Relaxed surfaces of KH3PO4F (P21/c)

Miller indices refer to the conventional cell with roughly a = 6.2 Å, b = 12.1 Å, c = 7.1 Å, beta = 115.7°. A slab's termination, or an adsorbate's site, needn't be the most stable one. Unless it was free, the lattice is the bulk crystal's, which may come from another functional.

A (010) slab (4 F, 12 H, 4 K, 16 O and 4 P atoms), relaxed in r2SCAN:
40
Lattice="6.1662 0 0 -3.0085 6.304 0 0 0 28.1421" pbc="T T F"
H 1.709 4.554 8.336
O 0.746 4.605 8.508
F 3.37 4.982 8.767
H -2.045 4.434 9.208
O 0.964 2.307 9.56
P 0.368 3.677 9.738
K 4.958 0.7 9.848
O -1.136 3.696 9.888
H 1.858 1.736 10.476
O 1.056 4.354 10.995
O 2.539 1.292 11.154
H 0.414 4.852 11.61
O 0.38 0.383 12.102
P 1.863 0.566 12.368
K 3.407 3.856 12.499
O -0.416 5.568 12.63
H -0.445 1.277 12.699
F 5.089 1.965 13.115
O 2.024 1.522 13.613
H 0.465 5.109 13.852
H 2.693 1.195 14.29
O 1.134 4.782 14.529
F -1.931 4.339 15.027
H 3.603 5.027 15.443
O 3.574 0.736 15.513
K -0.249 2.448 15.644
P 1.295 5.738 15.775
O 2.778 5.921 16.04
H 2.744 1.452 16.532
O 0.619 5.012 16.988
O 2.102 1.95 17.147
H 1.3 4.568 17.666
O 4.294 2.608 18.254
K -1.8 5.604 18.294
P 2.79 2.627 18.404
O 2.194 3.997 18.582
H 5.203 1.87 18.935
F -0.213 1.322 19.375
O 2.412 1.699 19.634
H 1.449 1.75 19.806

A (101) slab (12 F, 36 H, 12 K, 48 O and 12 P atoms), relaxed in r2SCAN:
120
Lattice="11.1317 0 0 0 12.1167 0 0 0 26.6072" pbc="T T F"
H 5.632 2.489 7.134
O 6.369 2.407 7.747
O 9.729 10.312 7.775
H 10.894 10.685 7.985
F 0.761 11.092 8.213
O 7.268 10.451 8.511
H 6.356 11.526 8.546
O 5.592 0.135 8.61
P 8.718 10.434 8.885
K 3.213 10.612 8.862
P 6.01 1.569 9.059
K 0.166 1.27 9.22
F 2.747 1.123 9.279
H 3.647 1.587 9.504
O 2.149 8.118 9.591
F 4.186 6.918 9.729
H 3.286 7.429 9.666
O 10.775 7.485 9.701
H 9.703 8.631 9.742
O 9.086 11.746 9.733
H 8.327 0.263 9.836
O 4.813 2.196 9.755
H 8.475 2.67 9.799
O 9.322 3.208 9.839
O 7.288 1.572 9.863
H 9.668 6.339 9.878
O 8.932 9.255 9.927
O 8.892 5.721 10.041
P 0.944 7.736 10.414
K 6.566 7.833 10.547
P 9.254 4.425 10.85
K 3.709 4.554 10.835
O 1.335 6.445 11.258
O 4.976 10.132 11.28
H 0.567 5.818 11.379
O 1.338 2.887 11.528
H 0.547 3.544 11.522
O 10.635 4.58 11.455
F 6.109 5.316 11.489
O 0.7 8.889 11.485
H 1.443 9.565 11.494
O 2.516 10.713 11.565
H 6.177 10.765 11.57
H 6.991 4.822 11.655
H 1.529 11.879 11.736
O 0.791 0.447 11.829
F 7.044 11.216 11.833
O 8.152 4.157 11.855
P 3.855 10.472 12.232
K 9.532 10.518 12.379
K 6.716 1.653 12.565
P 1.208 1.752 12.616
O 8.006 8.151 13.022
O 4.266 11.743 13.072
H 3.532 0.308 13.173
F 9.159 0.943 13.239
H 9.201 7.479 13.205
O 2.568 1.551 13.25
H 3.645 2.592 13.313
O 4.431 3.244 13.326
H 4.462 8.65 13.294
O 3.676 9.302 13.281
H 10.038 1.421 13.403
H 4.575 6.367 13.434
F 10.08 7.001 13.368
O 5.539 7.609 13.357
O 3.841 5.684 13.535
O 0.101 2.093 13.585
K 1.391 7.711 14.042
P 6.899 7.81 13.991
K 9.706 4.46 14.228
P 4.252 4.414 14.375
F 1.063 5.158 14.775
O 7.316 6.506 14.778
O 11.087 10.215 14.752
H 6.578 5.821 14.871
H 1.93 4.707 15.038
O 5.591 4.655 15.042
H 1.116 10.88 14.952
O 7.407 2.83 15.122
H 6.664 3.506 15.113
O 6.769 8.946 15.08
H 7.56 9.602 15.086
F 1.998 11.375 15.119
O 8.604 10.638 15.153
H 7.54 11.877 15.228
O 6.772 0.386 15.349
O 3.131 4.074 15.327
P 9.985 10.483 15.757
K 4.398 10.612 15.772
K 1.541 1.774 16.06
P 7.163 1.677 16.193
O 10.347 11.779 16.566
H 9.571 0.28 16.729
O 10.307 3.197 16.68
O 0.819 7.63 16.744
H 10.912 6.322 16.771
H 10.763 8.728 16.808
O 9.916 9.266 16.768
F 3.921 0.86 16.878
H 4.821 1.37 16.942
O 8.463 1.427 16.906
H 9.535 2.573 16.865
O 10.153 5.687 16.875
O 3.294 8.254 16.853
O 5.958 2.06 17.017
H 4.46 7.645 17.103
F 5.36 7.181 17.329
K 7.941 7.328 17.387
P 2.097 7.628 17.548
P 10.521 4.376 17.723
K 4.894 4.554 17.745
O 2.515 6.194 17.997
O 0.839 4.392 18.096
H 1.751 5.468 18.062
F 7.346 5.033 18.395
H 8.345 4.626 18.622
O 9.509 4.254 18.833
O 1.738 8.466 18.86
H 2.475 8.547 19.474

A (111) slab (16 F, 48 H, 16 K, 64 O and 16 P atoms), relaxed in r2SCAN:
160
Lattice="11.1317 0 0 5.0822 12.6099 0 0 0 29.1868" pbc="T T F"
H 2.686 5.587 7.209
O 3.467 5.602 7.771
O 10.072 0.068 7.917
H 11.16 0.53 8.231
O 7.568 0.346 8.444
F 1.003 0.976 8.536
H 6.633 1.308 8.862
F 9.252 8.875 8.944
P 14.024 12.605 8.914
O 13.922 7.721 9.024
H 3.583 8.354 8.964
O 4.702 9.412 8.992
H 8.342 9.382 9.004
K 3.337 0.039 9.08
O 7.202 10.034 9.095
O 5.866 1.962 9.176
P 3.204 6.217 9.218
H 14.75 10.555 9.244
K 8.531 6.395 9.466
O 13.968 11.124 9.507
O 6.452 4.422 9.571
H 5.639 5.006 9.638
H 11.987 6.168 9.843
F 11.087 6.657 9.778
P 5.986 9.448 9.771
O 13.171 5.511 9.881
O 4.527 6.1 9.929
K 11.682 9.405 9.91
O 9.359 0.899 10.165
K 11.748 2.886 10.216
H 5.585 7.328 10.172
O 6.356 7.965 10.225
P 6.254 3.006 10.257
H 8.608 1.484 10.467
F 3.06 2.136 10.658
H 3.976 2.552 10.924
O 7.593 2.66 10.888
O 5.735 10.253 11.114
H 8.621 3.642 11.158
O 10.036 11.489 11.206
O 5.125 3.109 11.272
O 9.414 4.298 11.31
H 6.495 10.885 11.33
H 11.246 12.031 11.625
O 7.573 11.915 11.707
F 12.127 12.395 11.961
H 1.531 0.443 12.172
O 8.913 6.584 12.231
P 8.931 11.51 12.239
H 9.666 7.254 12.312
K 14.612 11.596 12.321
F 4.061 7.834 12.409
O 10.671 8.428 12.446
H 14.32 8.354 12.379
O 13.134 9.047 12.361
O 0.8 1.072 12.467
K 3.682 5.194 12.518
P 9.306 5.113 12.657
H 9.572 9.462 12.701
O 8.784 10.074 12.884
O 12.524 3.474 12.958
H 11.74 4.102 13.124
P 11.998 8.476 13.179
O 10.665 5.132 13.324
K 6.48 8.374 13.259
F 6.11 5.71 13.422
O 9.354 12.473 13.414
K 6.684 1.992 13.472
O 8.197 4.544 13.511
H 6.994 5.212 13.468
P 1.221 2.052 13.628
H 11.659 6.351 13.582
H 3.541 0.481 13.721
O 12.398 7.027 13.655
F 9.147 1.159 13.924
H 10.028 1.549 14.233
O 2.565 1.639 14.189
H 3.635 2.638 14.514
O 11.803 9.334 14.487
O 4.984 10.504 14.548
O 11.23 2.106 14.639
O 4.411 3.276 14.699
H 12.579 9.972 14.673
O 13.649 10.971 14.997
H 6.186 11.061 14.953
F 7.067 11.451 15.263
O 3.816 5.583 15.531
H 12.673 12.128 15.466
H 4.555 6.259 15.605
P 14.993 10.558 15.559
H 9.22 7.398 15.718
O 8.017 8.065 15.676
K 9.53 10.617 15.714
O 6.86 0.137 15.773
F 10.104 6.9 15.765
K 9.734 4.236 15.928
O 5.549 7.478 15.863
P 4.216 4.134 16.008
H 4.474 8.508 16.063
O 3.689 9.136 16.229
O 7.43 2.536 16.303
H 6.641 3.148 16.486
P 6.908 7.497 16.53
O 5.543 4.182 16.741
K 12.532 7.416 16.669
O 15.414 11.537 16.719
O 3.08 3.563 16.826
H 1.894 4.256 16.808
F 12.153 4.776 16.777
K 1.602 1.014 16.866
P 7.283 1.1 16.948
H 6.548 5.356 16.875
O 7.301 6.026 16.956
H 14.683 12.167 17.015
F 4.087 0.215 17.225
O 8.64 0.695 17.48
H 4.968 0.579 17.561
H 9.719 1.725 17.857
O 6.8 8.312 17.877
O 11.089 9.501 17.915
O 6.178 1.121 17.981
H 7.592 8.968 18.029
O 10.479 2.357 18.073
O 8.621 9.95 18.298
H 12.238 10.058 18.263
F 13.154 10.474 18.529
H 7.606 11.126 18.72
P 9.96 9.604 18.93
O 9.858 4.645 18.962
H 10.629 5.282 19.015
K 4.466 9.723 18.971
O 6.855 11.711 19.022
K 4.532 3.205 19.277
H 4.227 6.442 19.344
O 11.687 6.51 19.258
O 3.043 7.099 19.306
P 10.227 3.161 19.416
F 5.127 5.953 19.409
H 10.575 7.604 19.549
O 9.761 8.188 19.616
O 2.246 1.486 19.68
K 7.683 6.215 19.721
H 1.464 2.055 19.943
P 13.01 6.393 19.969
O 10.348 10.647 20.01
O 9.012 2.576 20.091
K 12.877 12.571 20.107
H 7.872 3.228 20.183
O 11.512 3.198 20.195
F 6.962 3.735 20.243
H 12.631 4.256 20.223
O 2.291 4.889 20.162
P 2.189 0.005 20.273
H 9.581 11.302 20.325
F 15.211 11.634 20.651
O 8.645 12.263 20.743
H 5.054 12.08 20.956
O 6.142 12.542 21.27
O 12.747 7.008 21.416
H 13.528 7.023 21.978

A (100) slab (8 F, 24 H, 8 K, 32 O and 8 P atoms), relaxed in r2SCAN with the first 24 atoms held:
80
Lattice="6.9851 0 0 0 12.1167 0 0 0 26.2832" pbc="T T F"
O 3.572 8.95 10.849
O 0.08 9.226 10.849
H 6.903 0.233 10.87
H 3.411 5.826 10.87
O 6.102 1.464 11.451
P 4.61 1.704 11.546
P 1.118 4.354 11.546
O 2.61 4.595 11.451
K 5.502 7.665 12.703
K 2.009 10.51 12.703
O 4.113 2.025 12.938
O 0.621 4.034 12.938
H 2.971 1.38 13.345
H 6.463 4.678 13.345
F 3.048 6.969 13.346
F 6.54 11.206 13.346
F 2.118 0.911 13.638
F 5.611 5.148 13.638
H 2.195 7.438 13.639
H 5.688 10.737 13.639
O 1.052 8.083 14.045
O 4.545 10.092 14.045
K 6.649 1.607 14.281
K 3.157 4.451 14.281
F 0.358 0.389 7.671
F 3.85 5.669 7.671
H 6.289 1.126 7.858
H 2.796 4.933 7.858
H 3.787 7.056 8.037
H 0.294 11.119 8.037
F 5.5 1.762 8.058
F 2.008 4.296 8.058
O 3.719 7.976 8.521
O 0.226 10.2 8.521
K 2.479 1.693 8.587
K 5.971 4.365 8.587
P 3.202 7.729 9.947
P 6.694 10.446 9.947
O 1.72 7.489 10.065
O 5.213 10.687 10.065
O 4.022 6.522 10.508
H 0.765 8.565 10.466
H 4.258 9.61 10.466
O 0.529 11.653 10.508
O 4.258 2.902 10.577
O 0.766 3.156 10.577
H 0.922 6.306 10.593
H 4.415 11.869 10.593
O 3.816 0.466 10.984
H 0.081 2.508 10.957
H 3.573 3.551 10.957
O 0.323 5.593 10.984
P 0.585 7.734 15.446
P 4.077 10.441 15.446
O 6.079 7.489 15.584
O 2.587 10.686 15.584
O 1.342 6.406 15.898
O 4.835 11.769 15.898
H 5.151 8.653 16.114
H 1.658 9.522 16.114
O 1.724 2.948 16.161
O 5.217 3.11 16.161
H 5.223 6.26 16.174
H 1.73 11.915 16.174
H 4.187 0.307 16.282
H 0.694 5.751 16.282
H 4.452 2.535 16.475
H 0.96 3.523 16.475
O 0.997 8.848 16.462
O 4.49 9.327 16.462
O 1.176 0.513 16.626
O 4.669 5.546 16.626
O 3.478 1.455 17.094
O 6.97 4.604 17.094
P 1.991 1.745 17.191
P 5.484 4.313 17.191
K 5.892 1.172 18.407
K 2.4 4.886 18.407
O 1.428 2.14 18.514
O 4.92 3.919 18.514
